Relaxed structures from a DFT study of these cases:
- solid Mn(CO)5H; molecular crystal, 4 formula units per primitive cell
- gaseous Mn(CO)5H; 4 formula units per primitive cell

They can include metastable forms, forms that only their symmetry keeps from distorting, and reference structures, such as a clean host or a free molecule. Many lattices were held, and may come from another functional.

The crystal (Mn(CO)5H), relaxed in rev-vdW-DF2 with the lattice free:
{"group": "C2/c", "cell": {"a": 12.042, "b": 6.219, "c": 19.119, "beta": 91.13}, "sites": [["C", "8f", 0.012, 0.477, 0.3464], ["C", "8f", 0.0417, 0.1177, 0.4131], ["C", "8f", 0.1228, 0.38, 0.0446], ["C", "8f", 0.1551, 0.0039, 0.1211], ["C", "8f", 0.1896, 0.3701, 0.1819], ["H", "8f", 0.0372, 0.1534, 0.1966], ["Mn", "8f", 0.078, 0.2571, 0.1262], ["O", "8f", 0.0689, 0.3874, 0.8261], ["O", "8f", 0.1163, 0.0233, 0.4368], ["O", "8f", 0.1481, 0.4597, 0.9924], ["O", "8f", 0.1995, 0.161, 0.6206], ["O", "8f", 0.2426, 0.0601, 0.781]]}

A free molecule (5 C, 1 H, 1 Mn and 5 O atoms), relaxed in rev-vdW-DF2:
12
pbc="F F F"
H -0.443 -1.237 -0.969
O -1.95 -1.359 1.826
O 0.797 2.222 1.742
O 2.061 -2.013 0.826
O 1.692 0.64 -2.39
O -2.319 1.294 -1.389
C -1.196 -0.827 1.131
C 0.482 1.345 1.054
C 1.271 -1.229 0.515
C 1.044 0.403 -1.463
C -1.423 0.805 -0.847
Mn -0.016 -0.044 -0.035
